Relaxed structures from a DFT study of Si on As's site at the extrinsic stacking fault on (111) in GaAs (F-43m)

They can include metastable forms, forms that only their symmetry keeps from distorting, and reference structures, such as a clean host or a free molecule. Many lattices were held, and may come from another functional. Learned potentials proposed many of the starting structures, and made any amorphous part.

A periodic cell with the fault and a point defect at one site (83 As, 84 Ga and 1 Si atoms, charge -1), relaxed in r2SCAN:
168
Lattice="12.0318 -6.9465 0 0 13.8931 0 0 0 22.9622" pbc="T T T"
As 6.017 -3.473 2.43
As 10.032 -3.477 2.428
As 4.02 -0.006 2.424
As 8.021 -0.003 2.431
As 2.006 3.483 2.424
As 6.011 3.47 2.428
As 10.025 3.475 2.432
As 0.002 6.947 2.43
As 4.008 6.946 2.432
As 8.022 6.944 2.432
As 12.023 6.941 2.424
As 2.005 10.426 2.428
Ga 8.024 -4.631 3.243
Ga 10.028 -1.161 3.242
Ga 2.006 -1.145 3.241
Ga 0.012 2.309 3.241
Ga 4 2.309 3.241
Ga 8.019 2.315 3.243
Ga 6.015 5.786 3.243
Ga 0.002 9.264 3.243
Ga 4.009 9.264 3.243
Ga 6.012 -1.156 3.252
Ga 2.005 5.783 3.252
Ga 10.032 5.791 3.252
As 8.023 -4.632 5.704
As 2.006 -1.158 5.704
As 6.02 -1.161 5.711
As 10.028 -1.159 5.704
As 0.001 2.315 5.704
As 4.011 2.315 5.704
As 8.02 2.315 5.705
As 2.005 5.792 5.711
As 6.015 5.786 5.705
As 10.024 5.786 5.711
As 0.001 9.263 5.704
As 4.011 9.263 5.704
Ga 10.029 -5.789 6.53
Ga 4.011 -2.314 6.53
Ga 8.024 -2.317 6.532
Ga 2.006 1.158 6.53
Ga 6.015 1.156 6.531
Ga 10.027 1.158 6.526
Ga 0.002 4.629 6.53
Ga 4.01 4.629 6.531
Ga 8.02 4.63 6.533
Ga 2.006 8.106 6.532
Ga 6.016 8.103 6.526
Ga 0.001 11.579 6.53
As 10.028 -5.79 9.003
As 4.011 -2.317 9.003
As 8.023 -2.317 9.004
As 2.006 1.157 9.003
As 6.016 1.157 9.003
As 10.027 1.157 8.999
As 0.001 4.63 9.003
As 4.011 4.63 9.003
As 8.02 4.629 9.005
As 2.006 8.105 9.004
As 6.017 8.103 8.999
As 0.001 11.577 9.003
Ga 2.006 -1.159 9.826
Ga 6.017 -1.159 9.825
Ga 10.027 -1.158 9.824
Ga 0.001 2.314 9.826
Ga 4.01 2.314 9.827
Ga 8.022 2.313 9.825
Ga 2.006 5.788 9.825
Ga 6.015 5.789 9.825
Ga 10.026 5.787 9.825
Ga -0.001 9.261 9.824
Ga 4.012 9.261 9.825
Ga 8.021 9.26 9.824
As 2.007 -1.159 12.279
As 6.018 -1.159 12.278
As 10.028 -1.157 12.277
As 0.001 2.315 12.279
As 4.012 2.315 12.28
As 8.024 2.314 12.278
As 2.007 5.788 12.278
As 6.018 5.79 12.277
As 10.028 5.788 12.278
As 0 9.26 12.277
As 4.013 9.26 12.277
As 8.021 9.26 12.277
Ga 6.017 -3.474 13.107
Ga 10.025 -3.473 13.103
Ga 0.001 -0.001 13.108
Ga 4.013 -0.002 13.108
Ga 8.022 -0.001 13.108
Ga 2.006 3.473 13.109
Ga 6.019 3.473 13.103
Ga 10.028 3.472 13.107
Ga 0.001 6.945 13.107
Ga 4.012 6.945 13.108
Ga 8.023 6.945 13.107
Ga 2.006 10.416 13.102
As 6.015 -3.473 15.575
As 10.025 -3.472 15.568
As 0.004 0 15.574
As 4.01 0.001 15.574
As 8.021 0 15.575
As 2.007 3.47 15.575
As 6.021 3.475 15.568
As 10.03 3.474 15.575
As 0.002 6.943 15.574
As 4.012 6.943 15.575
As 8.025 6.947 15.575
As 2.007 10.415 15.567
Ga 8.022 -4.629 16.399
Ga 12.027 -4.629 16.402
Ga 6.014 -1.157 16.403
Ga 10.026 -1.159 16.399
Ga 4.019 2.318 16.402
Ga 8.024 2.317 16.399
Ga 2.007 5.784 16.404
Ga 6.021 5.788 16.399
Ga 10.032 5.79 16.403
Ga 0.004 9.259 16.399
Ga 4.011 9.259 16.399
Ga 2.007 12.728 16.402
As 2.006 -1.146 18.843
As 0.012 2.308 18.844
As 4 2.308 18.844
As 8.023 -4.631 18.851
As 6.01 -1.154 18.855
As 10.028 -1.16 18.851
As 8.021 2.315 18.852
As 2.007 5.78 18.855
As 6.017 5.786 18.851
As 10.034 5.792 18.855
As 0.002 9.263 18.851
As 4.01 9.262 18.852
Ga 10.036 -5.78 19.677
Ga 8.017 -2.313 19.668
Ga 12.03 -2.329 19.677
Ga 2.006 1.156 19.748
Ga 6.008 1.167 19.677
Ga 10.028 1.157 19.667
Ga 4.016 4.617 19.677
Ga 8.028 4.634 19.669
Ga 2.006 8.098 19.669
Ga 6.017 8.103 19.667
Ga 0.014 11.58 19.677
Ga 3.999 11.581 19.677
As 4.02 -2.308 22.132
As 8.023 -2.317 22.124
As 6.014 1.145 22.132
Si 2.007 1.157 22.125
As 10.027 1.157 22.123
As 0.012 4.633 22.132
As 4 4.635 22.132
As 8.021 4.63 22.125
As 12.022 4.638 22.132
As 2.006 8.106 22.125
As 6.016 8.103 22.123
As 10.03 8.092 22.131
Ga 10.035 -3.479 22.925
Ga 0.065 0.036 22.912
Ga 3.948 0.036 22.911
Ga 8.021 0.002 22.931
Ga 12.03 -0.003 22.93
Ga 2.007 3.399 22.912
Ga 6.009 3.469 22.925
Ga 10.03 3.471 22.931
Ga 4.013 6.944 22.932
Ga 8.023 6.95 22.931
Ga 2.005 10.429 22.925
Ga 6.013 10.418 22.93
